Relaxed point defects in Cs2Ca2SbBi (P21/m)

Each is one defect in a periodic cell, named by the atoms that it adds and removes. Nearby atoms may have rearranged, and its site needn't be the most stable one. Unless it was free, the lattice is the bulk crystal's, which may come from another functional.

One Sb vacancy (Bi8Ca16Cs16Sb7, charge +2, atomic moments summing to 0.2 μB), relaxed in r2SCAN+rVV10:
47
Lattice="9.6851 0 8.8547 9.8273 0 -8.921 0.0711 11.0601 -8.8879" pbc="T T T"
Bi 11.687 9.684 -14.399
Ca 8.439 9.667 -14.067
Ca 11.25 6.91 -12.707
Bi 8.041 6.909 -12.321
Cs 4.997 9.675 -12.004
Cs 14.764 9.707 -11.946
Cs 9.882 4.182 -10.258
Cs 9.842 9.638 -10.258
Sb 12.915 6.89 -9.965
Ca 6.323 6.963 -9.55
Ca 13.347 4.129 -8.325
Ca 3.592 9.687 -8.29
Ca 13.354 9.378 -8.132
Sb 16.446 9.686 -7.973
Sb 6.687 4.136 -7.934
Sb 6.744 9.69 -7.915
Cs 9.858 1.379 -7.694
Cs 9.755 6.891 -7.594
Cs 14.688 6.824 -5.797
Cs 4.937 6.99 -5.756
Bi 11.625 4.145 -5.511
Bi 11.588 9.699 -5.53
Ca 8.374 4.145 -5.178
Ca 8.381 9.666 -5.163
Ca 11.045 1.387 -4.039
Ca 11.187 6.911 -3.813
Bi 7.974 1.375 -3.431
Bi 7.978 6.908 -3.447
Cs 4.924 4.148 -3.119
Cs 14.727 4.124 -3.052
Cs 9.74 4.178 -1.362
Cs 9.815 9.639 -1.382
Sb 12.843 6.929 -1.072
Sb 3.096 1.377 -1.041
Ca 6.231 1.382 -0.665
Ca 6.254 6.868 -0.669
Ca 16.207 1.381 -0.616
Ca 13.279 4.428 0.739
Sb 6.67 4.138 0.975
Cs 9.665 1.38 1.276
Cs 9.694 6.938 1.284
Cs 4.849 1.377 3.024
Cs 14.568 1.38 3.085
Bi 11.517 4.134 3.352
Ca 8.31 4.154 3.722
Ca 11.102 1.388 5.107
Bi 7.875 1.378 5.477

One Ca vacancy (Bi8Ca15Cs16Sb8, charge -2), relaxed in r2SCAN+rVV10:
47
Lattice="9.6851 0 8.8547 9.8273 0 -8.921 0.0711 11.0601 -8.8879" pbc="T T T"
Bi 11.685 9.713 -14.412
Ca 8.475 9.573 -14.017
Ca 11.271 6.924 -12.692
Bi 8.078 6.855 -12.26
Cs 5.004 9.725 -12.124
Cs 15.062 10.066 -11.585
Cs 9.744 4.029 -10.239
Cs 9.862 9.691 -10.222
Sb 12.909 6.867 -9.993
Ca 6.288 6.996 -9.505
Ca 13.295 4.12 -8.346
Ca 13.363 9.611 -8.312
Ca 3.537 9.695 -8.316
Sb 6.704 9.742 -7.956
Sb 16.479 9.371 -7.79
Sb 6.725 4.455 -7.733
Cs 9.825 6.894 -7.671
Cs 9.361 1.389 -7.617
Cs 14.653 6.704 -5.672
Cs 4.892 7.127 -5.632
Bi 11.644 9.624 -5.575
Bi 11.618 4.119 -5.51
Ca 8.437 9.658 -5.242
Ca 8.405 4.239 -5.114
Ca 11.157 1.378 -3.774
Ca 11.204 6.912 -3.794
Bi 7.915 1.372 -3.51
Bi 8.011 6.962 -3.356
Cs 4.934 4.102 -3.245
Cs 14.965 3.786 -2.732
Cs 9.676 9.795 -1.354
Cs 9.808 4.116 -1.345
Sb 12.85 6.939 -1.094
Sb 3.021 1.379 -1.039
Sb 12.639 1.378 -0.966
Ca 6.193 1.385 -0.716
Ca 6.211 6.823 -0.624
Ca 13.299 4.194 0.587
Sb 6.633 4.083 0.938
Cs 9.747 6.923 1.202
Cs 9.639 1.38 1.301
Cs 14.755 1.368 2.528
Cs 4.777 1.374 3.066
Bi 11.573 4.212 3.309
Ca 8.373 4.163 3.643
Ca 11.21 1.388 4.957
Bi 8.061 1.383 5.169

One Ca vacancy (Bi8Ca15Cs16Sb8, charge -1, atomic moments summing to 0.4 μB), relaxed in r2SCAN+rVV10:
47
Lattice="9.6851 0 8.8547 9.8273 0 -8.921 0.0711 11.0601 -8.8879" pbc="T T T"
Bi 11.691 9.715 -14.399
Ca 8.477 9.584 -14.014
Ca 11.269 6.924 -12.693
Bi 8.07 6.865 -12.259
Cs 5.003 9.727 -12.113
Cs 15.044 10.037 -11.612
Cs 9.757 4.032 -10.258
Cs 9.858 9.672 -10.228
Sb 12.906 6.862 -9.996
Ca 6.288 7.004 -9.515
Ca 13.303 4.119 -8.346
Ca 13.358 9.536 -8.268
Ca 3.543 9.697 -8.315
Sb 6.712 9.738 -7.96
Sb 16.477 9.39 -7.814
Sb 6.717 4.435 -7.742
Cs 9.82 6.878 -7.668
Cs 9.393 1.384 -7.626
Cs 14.651 6.709 -5.679
Cs 4.884 7.124 -5.639
Bi 11.636 9.63 -5.565
Bi 11.633 4.117 -5.499
Ca 8.428 9.633 -5.256
Ca 8.417 4.222 -5.109
Ca 11.146 1.378 -3.814
Ca 11.206 6.907 -3.796
Bi 7.932 1.371 -3.495
Bi 8.004 6.956 -3.38
Cs 4.933 4.098 -3.241
Cs 14.949 3.816 -2.752
Cs 9.684 9.792 -1.385
Cs 9.785 4.14 -1.336
Sb 12.848 6.944 -1.097
Sb 3.023 1.379 -1.037
Sb 12.655 1.38 -0.912
Ca 6.197 1.385 -0.708
Ca 6.209 6.814 -0.642
Ca 13.292 4.271 0.631
Sb 6.643 4.092 0.936
Cs 9.748 6.944 1.203
Cs 9.658 1.379 1.347
Cs 14.76 1.366 2.58
Cs 4.783 1.372 3.028
Bi 11.558 4.204 3.317
Ca 8.362 4.194 3.634
Ca 11.217 1.387 4.971
Bi 8.04 1.385 5.139

One interstitial Sb atom (Bi8Ca16Cs16Sb9, charge +1), relaxed in r2SCAN+rVV10:
49
Lattice="9.6851 0 8.8547 9.8273 0 -8.921 0.0711 11.0601 -8.8879" pbc="T T T"
Sb 11.463 9.67 -14.856
Ca 8.38 9.668 -14.104
Ca 11.039 6.884 -12.869
Bi 7.925 6.901 -12.387
Cs 4.952 9.66 -12.143
Bi 12.515 9.659 -12.02
Cs 9.832 4.169 -10.339
Sb 12.906 6.946 -10.175
Cs 9.466 9.672 -10.079
Ca 6.222 6.907 -9.576
Ca 3.56 9.664 -8.491
Ca 13.302 4.04 -8.415
Ca 13.303 9.655 -8.428
Sb 6.643 4.169 -7.974
Sb 16.462 9.661 -8.002
Sb 6.603 9.664 -7.892
Cs 9.711 1.388 -7.813
Cs 9.735 6.855 -7.702
Cs 14.593 6.889 -5.971
Bi 11.561 4.098 -5.692
Cs 4.775 7.107 -5.703
Bi 11.597 9.664 -5.683
Ca 8.345 4.092 -5.279
Ca 8.451 9.66 -5.322
Ca 10.979 1.395 -3.99
Ca 11.195 6.855 -3.949
Bi 7.862 1.369 -3.508
Bi 8.054 6.783 -3.53
Cs 4.894 4.139 -3.289
Cs 14.66 4.122 -3.298
Cs 6.063 9.659 -2.725
Cs 9.772 4.085 -1.462
Cs 9.869 9.652 -1.472
Sb 12.825 1.305 -1.281
Sb 3.048 1.375 -1.177
Sb 12.793 6.888 -1.201
Ca 6.159 1.366 -0.694
Ca 15.989 1.474 -0.744
Ca 6.238 6.779 -0.722
Ca 13.218 4.227 0.486
Sb 6.587 4.098 0.915
Cs 9.633 6.899 1.108
Cs 9.663 1.417 1.202
Cs 14.522 1.359 2.914
Cs 4.699 1.174 3.18
Bi 11.484 4.178 3.204
Ca 8.271 4.166 3.623
Ca 11.122 1.41 4.941
Bi 7.982 1.47 5.353

One interstitial Sb atom (Bi8Ca16Cs16Sb9, charge +3), loosely relaxed in r2SCAN+rVV10:
49
Lattice="9.6851 0 8.8547 9.8273 0 -8.921 0.0711 11.0601 -8.8879" pbc="T T T"
Bi 11.71 9.416 -14.779
Ca 8.426 9.833 -14.082
Ca 11.23 6.951 -12.695
Bi 8.03 6.943 -12.299
Cs 5.132 9.715 -12.09
Cs 14.748 9.727 -12.102
Cs 9.877 4.16 -10.282
Cs 9.87 9.726 -10.272
Sb 12.873 6.938 -10.028
Ca 6.574 6.943 -9.457
Ca 3.784 9.796 -8.451
Ca 13.284 4.149 -8.378
Ca 13.274 9.726 -8.38
Sb 6.824 4.157 -7.936
Sb 6.835 9.731 -7.921
Sb 16.335 9.834 -7.938
Cs 9.826 1.435 -7.657
Cs 9.865 6.934 -7.657
Cs 14.472 6.936 -5.917
Cs 5.137 6.938 -5.813
Bi 11.636 4.221 -5.548
Bi 11.639 9.644 -5.542
Ca 8.417 4.197 -5.168
Ca 8.422 9.661 -5.158
Ca 11.099 6.934 -3.835
Ca 11.161 1.732 -3.663
Bi 8.026 1.436 -3.472
Bi 7.976 6.926 -3.394
Cs 4.928 4.156 -3.164
Cs 14.803 4.171 -3.226
Sb 3.132 1.409 -1.083
Sb 12.877 1.414 -1.118
Cs 9.739 4.359 -1.115
Sb 13.098 6.954 -1.107
Cs 9.708 9.491 -1.113
Ca 6.118 6.939 -0.77
Ca 6.29 1.394 -0.697
Ca 16.036 1.432 -0.731
Ca 13.46 4.095 0.4
Sb 6.527 4.055 0.966
Sb 11.444 6.95 1.195
Cs 9.744 1.386 1.283
Cs 8.259 6.948 1.897
Cs 4.803 1.379 3.035
Cs 14.531 1.463 2.993
Bi 11.554 4.489 2.984
Ca 8.289 4.057 3.697
Ca 11.101 1.061 5.243
Bi 7.972 1.378 5.421

One interstitial Sb atom (Bi8Ca16Cs16Sb9, charge -1), relaxed in r2SCAN+rVV10:
49
Lattice="9.6851 0 8.8547 9.8273 0 -8.921 0.0711 11.0601 -8.8879" pbc="T T T"
Bi 11.69 9.705 -14.335
Ca 8.548 9.724 -13.935
Ca 11.266 6.905 -12.622
Bi 8.07 6.898 -12.184
Cs 5.352 9.95 -12.173
Cs 14.772 9.667 -11.996
Cs 9.897 4.071 -10.217
Cs 9.892 9.697 -10.163
Sb 12.94 6.887 -9.917
Ca 6.035 6.898 -9.452
Ca 3.558 9.584 -8.369
Ca 13.34 4.149 -8.276
Ca 13.348 9.635 -8.308
Sb 6.768 4.056 -7.853
Sb 6.701 9.666 -7.873
Cs 9.626 6.881 -7.781
Sb 16.486 9.658 -7.826
Cs 9.828 1.305 -7.632
Cs 14.643 6.917 -5.716
Bi 11.545 9.77 -5.705
Bi 11.582 4.104 -5.581
Cs 4.9 6.893 -5.577
Ca 8.364 9.701 -5.176
Ca 8.403 4.125 -5.129
Ca 11.005 6.977 -4.254
Ca 11.202 1.407 -3.758
Bi 7.956 6.918 -3.394
Bi 8.059 1.476 -3.297
Cs 4.958 4.106 -3.026
Cs 14.548 4.208 -2.934
Sb 13.048 7.6 -2.156
Cs 9.975 4.348 -1.33
Cs 9.848 9.498 -1.235
Sb 12.877 1.298 -1.046
Sb 3.124 1.393 -0.985
Ca 16.034 1.326 -0.641
Ca 6.233 6.896 -0.59
Ca 6.235 1.394 -0.541
Sb 12.596 6.52 0.343
Ca 13.316 3.722 0.942
Sb 6.647 4.14 1.072
Cs 9.668 1.48 1.226
Cs 9.354 6.871 1.674
Cs 4.774 1.362 3.129
Cs 14.651 1.359 3.084
Bi 11.493 4.058 3.589
Ca 8.284 4.066 3.886
Ca 11.111 1.268 5.164
Bi 7.888 1.302 5.536

One interstitial Sb atom (Bi8Ca16Cs16Sb9, charge -3), relaxed in r2SCAN+rVV10:
49
Lattice="9.6851 0 8.8547 9.8273 0 -8.921 0.0711 11.0601 -8.8879" pbc="T T T"
Bi 11.582 9.679 -14.51
Ca 8.426 9.68 -13.999
Ca 11.199 6.917 -12.855
Bi 8.033 6.913 -12.337
Cs 4.994 9.698 -11.836
Sb 13.108 6.908 -10.422
Cs 9.688 4.41 -9.968
Cs 9.674 9.392 -9.959
Ca 6.355 6.887 -9.309
Ca 13.331 4.109 -8.388
Ca 13.337 9.707 -8.399
Ca 3.41 9.748 -8.341
Sb 6.362 3.812 -7.925
Sb 16.418 9.648 -7.87
Sb 6.388 9.981 -7.903
Cs 9.626 1.46 -7.591
Sb 8.542 6.89 -7.319
Cs 11.736 6.912 -7.29
Cs 4.912 6.908 -5.894
Cs 14.808 6.91 -5.578
Ca 8.416 4.536 -5.47
Ca 8.407 9.236 -5.483
Bi 11.695 3.954 -5.343
Bi 11.68 9.859 -5.34
Ca 11.066 6.896 -3.788
Ca 11.058 1.236 -3.749
Bi 7.9 1.366 -3.432
Cs 4.978 4.132 -3.289
Cs 5.004 9.687 -3.286
Bi 7.949 6.893 -3.143
Cs 14.684 4.127 -2.982
Cs 9.702 4.045 -1.385
Cs 9.709 9.763 -1.43
Sb 12.689 1.257 -1.08
Sb 12.795 6.908 -1.076
Sb 2.96 1.493 -1.048
Ca 15.841 1.26 -0.721
Ca 6.112 1.492 -0.68
Ca 6.203 6.911 -0.559
Ca 13.081 4.062 0.504
Sb 6.588 4.175 1.051
Cs 9.647 6.92 1.142
Cs 9.562 1.29 1.327
Cs 14.499 1.325 3.117
Cs 4.736 1.443 3.126
Bi 11.434 4.151 3.26
Ca 8.279 4.145 3.779
Ca 10.982 1.535 5.139
Bi 7.827 1.402 5.472

One interstitial Sb atom (Bi8Ca16Cs16Sb9, charge +2, atomic moments summing to 0.6 μB), relaxed in r2SCAN+rVV10:
49
Lattice="9.6851 0 8.8547 9.8273 0 -8.921 0.0711 11.0601 -8.8879" pbc="T T T"
Sb 11.492 9.664 -14.647
Ca 8.316 9.662 -14.118
Ca 11.053 6.803 -12.891
Bi 7.931 6.892 -12.409
Cs 4.927 9.664 -12.117
Bi 12.56 9.674 -11.854
Cs 9.81 4.147 -10.333
Sb 12.882 6.972 -10.191
Cs 9.387 9.666 -10.171
Ca 6.219 6.905 -9.593
Ca 13.291 4.021 -8.399
Ca 3.556 9.661 -8.435
Ca 13.327 9.661 -8.379
Sb 16.482 9.663 -8.057
Sb 6.639 4.157 -8.004
Sb 6.61 9.665 -7.898
Cs 9.708 1.366 -7.773
Cs 9.743 6.862 -7.715
Cs 14.598 6.885 -5.976
Bi 11.562 4.122 -5.699
Cs 4.819 7.031 -5.74
Bi 11.606 9.665 -5.674
Ca 8.34 4.102 -5.299
Ca 8.472 9.657 -5.338
Ca 10.99 1.473 -3.998
Ca 11.203 6.856 -3.938
Bi 7.866 1.372 -3.533
Bi 8.06 6.782 -3.536
Cs 4.887 4.115 -3.259
Cs 14.664 4.143 -3.274
Cs 6.078 9.651 -2.811
Cs 9.881 9.665 -1.515
Cs 9.748 4.098 -1.449
Sb 12.803 1.305 -1.283
Sb 12.783 6.912 -1.167
Sb 3.03 1.354 -1.135
Ca 15.999 1.464 -0.768
Ca 6.155 1.369 -0.71
Ca 6.248 6.793 -0.736
Ca 13.21 4.241 0.488
Sb 6.577 4.113 0.885
Cs 9.634 6.904 1.109
Cs 9.657 1.399 1.192
Cs 14.525 1.372 2.906
Cs 4.736 1.233 3.15
Bi 11.488 4.153 3.19
Ca 8.268 4.164 3.591
Ca 11.124 1.414 4.947
Bi 7.976 1.473 5.331

One interstitial Sb atom (Bi8Ca16Cs16Sb9, charge -2, atomic moments summing to 0.4 μB), loosely relaxed in r2SCAN+rVV10:
49
Lattice="9.6851 0 8.8547 9.8273 0 -8.921 0.0711 11.0601 -8.8879" pbc="T T T"
Bi 11.616 9.708 -14.466
Ca 8.44 9.724 -14.021
Ca 11.199 6.944 -12.819
Bi 8.002 6.958 -12.389
Cs 14.866 9.709 -12.168
Cs 4.957 9.732 -11.927
Sb 13.123 6.919 -10.354
Cs 9.698 4.355 -10.104
Cs 9.682 9.386 -9.958
Ca 6.275 7.078 -9.487
Ca 13.359 4.106 -8.386
Ca 13.354 9.696 -8.392
Ca 3.425 9.79 -8.316
Sb 16.445 9.687 -7.893
Sb 6.445 9.965 -7.946
Sb 6.431 3.911 -7.837
Cs 9.699 1.498 -7.584
Sb 8.222 6.438 -7.384
Cs 11.465 6.865 -7.352
Cs 4.827 6.914 -5.874
Cs 14.724 6.918 -5.724
Ca 8.355 9.015 -5.575
Bi 11.607 9.792 -5.406
Bi 11.745 3.981 -5.311
Ca 8.469 4.338 -5.209
Ca 11.116 1.264 -3.709
Ca 11.145 6.882 -3.689
Bi 7.931 1.389 -3.423
Cs 4.963 4.146 -3.278
Bi 7.997 6.859 -3.145
Cs 14.723 4.16 -2.973
Cs 9.703 9.785 -1.452
Cs 9.744 4.053 -1.285
Sb 2.981 1.491 -1.079
Sb 12.745 1.301 -1.02
Sb 12.79 6.951 -1.013
Ca 15.905 1.315 -0.701
Ca 6.136 1.504 -0.703
Ca 6.243 6.918 -0.569
Ca 13.102 4.114 0.538
Sb 6.61 4.174 1.026
Cs 9.646 6.969 1.184
Cs 9.555 1.295 1.364
Cs 14.467 1.348 3.084
Cs 4.794 1.438 3.131
Bi 11.434 4.17 3.283
Ca 8.272 4.173 3.751
Ca 10.976 1.509 5.107
Bi 7.832 1.434 5.471

One interstitial Bi atom (Bi9Ca16Cs16Sb8, charge +1), loosely relaxed in r2SCAN+rVV10:
49
Lattice="9.6851 0 8.8547 9.8273 0 -8.921 0.0711 11.0601 -8.8879" pbc="T T T"
Bi 11.637 9.664 -14.552
Ca 8.409 9.849 -14.045
Ca 11.23 6.949 -12.727
Bi 8.016 6.94 -12.318
Cs 5.058 9.735 -12.118
Cs 14.756 9.758 -12.045
Cs 9.861 4.178 -10.29
Cs 9.86 9.711 -10.292
Sb 12.88 6.939 -10.025
Ca 6.39 6.938 -9.51
Ca 13.272 4.131 -8.392
Ca 3.733 9.712 -8.38
Ca 13.266 9.745 -8.389
Sb 6.795 4.176 -7.907
Sb 6.795 9.701 -7.893
Sb 16.347 9.805 -7.939
Cs 9.788 1.412 -7.721
Cs 9.802 6.945 -7.687
Bi 2.206 6.947 -7.514
Cs 14.514 6.945 -5.882
Bi 11.595 4.162 -5.625
Cs 5.216 6.925 -5.579
Bi 11.603 9.725 -5.613
Ca 8.426 4.176 -5.144
Ca 8.431 9.695 -5.135
Ca 11.129 6.94 -3.978
Ca 11.158 1.532 -3.809
Bi 7.991 1.46 -3.414
Cs 14.738 4.138 -3.271
Bi 8.054 6.937 -3.326
Cs 4.939 4.128 -3.109
Sb 13.027 6.933 -1.462
Cs 9.842 4.382 -1.153
Cs 9.84 9.491 -1.157
Sb 3.101 1.365 -1.099
Sb 12.849 1.449 -1.137
Ca 6.247 1.378 -0.671
Ca 15.997 1.444 -0.707
Ca 6.135 6.943 -0.728
Ca 13.414 4.163 0.464
Sb 6.528 4.081 0.972
Cs 9.704 1.421 1.186
Cs 8.525 6.944 1.775
Cs 4.793 1.374 3.045
Cs 14.531 1.454 3.002
Bi 11.504 4.232 3.224
Ca 8.276 4.041 3.734
Ca 11.1 1.298 5.089
Bi 7.935 1.355 5.483

One interstitial Bi atom (Bi9Ca16Cs16Sb8, charge +3), loosely relaxed in r2SCAN+rVV10:
49
Lattice="9.6851 0 8.8547 9.8273 0 -8.921 0.0711 11.0601 -8.8879" pbc="T T T"
Bi 11.724 9.488 -14.706
Ca 8.433 9.842 -14.075
Ca 11.235 6.951 -12.681
Bi 8.035 6.942 -12.297
Cs 5.129 9.72 -12.093
Cs 14.768 9.731 -12.086
Cs 9.881 4.161 -10.286
Cs 9.872 9.722 -10.269
Sb 12.88 6.935 -10.017
Ca 6.563 6.943 -9.469
Ca 13.289 4.145 -8.372
Ca 13.276 9.729 -8.377
Ca 3.77 9.81 -8.448
Sb 6.819 4.162 -7.935
Sb 6.831 9.727 -7.929
Sb 16.343 9.84 -7.94
Cs 9.828 1.442 -7.661
Cs 9.867 6.931 -7.66
Cs 18.038 6.947 -7.009
Cs 14.458 6.932 -5.902
Cs 5.144 6.943 -5.805
Bi 11.638 4.214 -5.537
Bi 11.638 9.654 -5.545
Ca 8.423 4.193 -5.17
Ca 8.43 9.665 -5.169
Ca 11.108 6.94 -3.832
Ca 11.179 1.664 -3.708
Bi 8.03 1.439 -3.466
Bi 7.984 6.928 -3.392
Cs 4.935 4.159 -3.158
Cs 14.804 4.159 -3.226
Cs 9.741 4.321 -1.16
Cs 9.706 9.538 -1.161
Sb 3.123 1.414 -1.098
Sb 12.871 1.41 -1.127
Sb 13.103 6.954 -1.135
Ca 6.123 6.933 -0.769
Ca 6.277 1.388 -0.702
Ca 16.027 1.44 -0.729
Ca 13.448 4.085 0.407
Sb 6.535 4.049 0.962
Bi 11.407 6.957 1.233
Cs 9.736 1.383 1.267
Cs 4.816 1.379 3.041
Cs 14.546 1.459 2.998
Bi 11.56 4.42 3.049
Ca 8.293 4.05 3.704
Ca 11.118 1.133 5.187
Bi 7.976 1.374 5.422

One interstitial Bi atom (Bi9Ca16Cs16Sb8, charge -1), relaxed in r2SCAN+rVV10:
49
Lattice="9.6851 0 8.8547 9.8273 0 -8.921 0.0711 11.0601 -8.8879" pbc="T T T"
Bi 11.691 9.712 -14.342
Ca 8.551 9.74 -13.929
Ca 11.272 6.911 -12.637
Bi 8.077 6.899 -12.179
Cs 5.35 9.948 -12.181
Cs 14.777 9.669 -12
Cs 9.903 4.079 -10.215
Cs 9.896 9.699 -10.167
Sb 12.939 6.89 -9.927
Ca 6.045 6.905 -9.452
Ca 3.571 9.607 -8.377
Ca 13.337 4.151 -8.281
Ca 13.346 9.635 -8.313
Sb 6.766 4.06 -7.859
Sb 6.708 9.671 -7.867
Cs 9.637 6.886 -7.775
Sb 16.479 9.666 -7.825
Cs 9.831 1.312 -7.644
Cs 14.638 6.919 -5.715
Bi 11.546 9.772 -5.713
Bi 11.581 4.109 -5.588
Cs 4.927 6.895 -5.561
Ca 8.375 9.7 -5.17
Ca 8.407 4.129 -5.137
Ca 11.023 6.982 -4.236
Ca 11.203 1.414 -3.765
Bi 7.967 6.92 -3.391
Bi 8.058 1.479 -3.301
Cs 4.959 4.107 -3.032
Cs 14.56 4.194 -2.95
Sb 13.085 7.578 -2.155
Cs 9.931 4.326 -1.335
Cs 9.874 9.47 -1.228
Sb 12.88 1.29 -1.058
Sb 3.124 1.399 -0.992
Ca 16.037 1.325 -0.645
Ca 6.226 6.898 -0.598
Ca 6.235 1.391 -0.544
Bi 12.493 6.522 0.415
Ca 13.322 3.692 0.935
Sb 6.637 4.133 1.073
Cs 9.67 1.476 1.224
Cs 9.26 6.88 1.723
Cs 4.778 1.368 3.135
Cs 14.654 1.36 3.087
Bi 11.497 4.063 3.58
Ca 8.288 4.057 3.892
Ca 11.116 1.266 5.159
Bi 7.898 1.299 5.54

One interstitial Bi atom (Bi9Ca16Cs16Sb8, charge -3), relaxed in r2SCAN+rVV10:
49
Lattice="9.6851 0 8.8547 9.8273 0 -8.921 0.0711 11.0601 -8.8879" pbc="T T T"
Bi 11.579 9.682 -14.518
Ca 8.424 9.685 -14
Ca 11.198 6.915 -12.868
Bi 8.039 6.912 -12.336
Cs 14.817 9.694 -12.204
Cs 4.997 9.712 -11.845
Sb 13.097 6.907 -10.428
Cs 9.696 4.399 -9.991
Cs 9.685 9.398 -9.977
Ca 6.347 6.891 -9.323
Ca 13.324 4.104 -8.386
Ca 13.335 9.712 -8.393
Ca 3.416 9.739 -8.347
Sb 6.367 3.818 -7.934
Sb 16.415 9.65 -7.862
Sb 6.395 9.977 -7.904
Cs 9.632 1.464 -7.601
Bi 8.562 6.89 -7.278
Cs 11.784 6.91 -7.279
Cs 4.908 6.905 -5.885
Cs 14.815 6.913 -5.542
Ca 8.41 4.474 -5.425
Ca 8.405 9.305 -5.437
Bi 11.692 3.946 -5.341
Bi 11.682 9.869 -5.345
Ca 11.03 6.898 -3.829
Ca 11.064 1.238 -3.749
Bi 7.902 1.378 -3.435
Cs 4.966 4.133 -3.281
Bi 7.934 6.895 -3.128
Cs 14.691 4.111 -2.982
Cs 9.705 4.06 -1.376
Cs 9.716 9.754 -1.42
Sb 12.692 1.258 -1.079
Sb 2.962 1.489 -1.051
Sb 12.794 6.907 -1.102
Ca 15.843 1.257 -0.72
Ca 6.113 1.494 -0.679
Ca 6.189 6.911 -0.544
Ca 13.086 4.07 0.496
Sb 6.577 4.175 1.059
Cs 9.643 6.924 1.142
Cs 9.57 1.29 1.308
Cs 14.499 1.34 3.118
Cs 4.735 1.423 3.115
Bi 11.429 4.149 3.249
Ca 8.277 4.14 3.774
Ca 10.982 1.531 5.132
Bi 7.825 1.384 5.46

One interstitial Bi atom (Bi9Ca16Cs16Sb8, charge +2, atomic moments summing to 0.6 μB), loosely relaxed in r2SCAN+rVV10:
49
Lattice="9.6851 0 8.8547 9.8273 0 -8.921 0.0711 11.0601 -8.8879" pbc="T T T"
Bi 11.676 9.61 -14.605
Ca 8.423 9.852 -14.056
Ca 11.229 6.946 -12.693
Bi 8.022 6.943 -12.316
Cs 5.085 9.729 -12.102
Cs 14.761 9.741 -12.071
Cs 9.87 4.173 -10.29
Cs 9.867 9.713 -10.283
Sb 12.878 6.939 -10.019
Ca 6.48 6.942 -9.505
Ca 13.281 4.138 -8.384
Ca 13.273 9.739 -8.381
Ca 3.737 9.779 -8.413
Sb 6.797 4.167 -7.929
Sb 6.803 9.715 -7.916
Sb 16.35 9.815 -7.942
Cs 9.803 1.431 -7.698
Cs 9.833 6.942 -7.67
Cs 14.492 6.938 -5.899
Cs 5.23 6.938 -5.709
Bi 11.619 4.19 -5.577
Bi 11.623 9.693 -5.575
Ca 8.427 4.181 -5.162
Ca 8.434 9.69 -5.154
Ca 11.126 6.942 -3.9
Ca 11.173 1.569 -3.781
Bi 8.011 1.454 -3.435
Bi 8.015 6.935 -3.373
Cs 14.763 4.155 -3.238
Cs 4.943 4.152 -3.134
Sb 13.053 6.943 -1.279
Cs 9.785 4.347 -1.165
Cs 9.778 9.53 -1.17
Sb 3.104 1.391 -1.106
Sb 12.856 1.424 -1.14
Ca 6.126 6.944 -0.757
Ca 6.255 1.386 -0.69
Ca 16.01 1.433 -0.723
Ca 13.415 4.097 0.448
Sb 6.534 4.07 0.959
Cs 9.712 1.399 1.211
Bi 11.664 6.933 1.355
Cs 8.376 6.944 1.836
Cs 4.808 1.389 3.044
Cs 14.555 1.446 3.003
Bi 11.526 4.265 3.189
Ca 8.279 4.036 3.723
Ca 11.114 1.261 5.105
Bi 7.951 1.359 5.459

One interstitial Bi atom (Bi9Ca16Cs16Sb8, charge -2, atomic moments summing to 0.5 μB), loosely relaxed in r2SCAN+rVV10:
49
Lattice="9.6851 0 8.8547 9.8273 0 -8.921 0.0711 11.0601 -8.8879" pbc="T T T"
Bi 11.605 9.705 -14.475
Ca 8.436 9.719 -14.019
Ca 11.198 6.937 -12.83
Bi 8.006 6.942 -12.394
Cs 14.836 9.707 -12.167
Cs 4.961 9.738 -11.923
Sb 13.112 6.918 -10.362
Cs 9.704 4.348 -10.11
Cs 9.684 9.384 -9.969
Ca 6.258 7.059 -9.507
Ca 13.353 4.101 -8.385
Ca 13.36 9.712 -8.394
Ca 3.43 9.778 -8.318
Sb 6.44 3.901 -7.857
Sb 16.442 9.684 -7.886
Sb 6.444 9.965 -7.935
Cs 9.694 1.501 -7.582
Bi 8.25 6.51 -7.359
Cs 11.519 6.868 -7.329
Cs 4.825 6.916 -5.869
Cs 14.73 6.917 -5.706
Ca 8.357 9.156 -5.482
Bi 11.621 9.807 -5.402
Bi 11.736 3.974 -5.311
Ca 8.463 4.326 -5.198
Ca 11.111 1.26 -3.712
Ca 11.12 6.886 -3.713
Bi 7.93 1.388 -3.42
Cs 4.962 4.139 -3.273
Bi 7.986 6.875 -3.137
Cs 14.721 4.139 -2.987
Cs 9.716 9.774 -1.416
Cs 9.742 4.064 -1.292
Sb 2.981 1.486 -1.072
Sb 12.748 1.305 -1.029
Sb 12.783 6.942 -1.033
Ca 15.908 1.301 -0.712
Ca 6.135 1.502 -0.697
Ca 6.231 6.919 -0.562
Ca 13.11 4.113 0.531
Sb 6.602 4.173 1.031
Cs 9.64 6.957 1.187
Cs 9.571 1.295 1.333
Cs 4.779 1.425 3.115
Cs 14.476 1.358 3.082
Bi 11.435 4.161 3.276
Ca 8.272 4.152 3.745
Ca 10.985 1.506 5.11
Bi 7.834 1.385 5.442
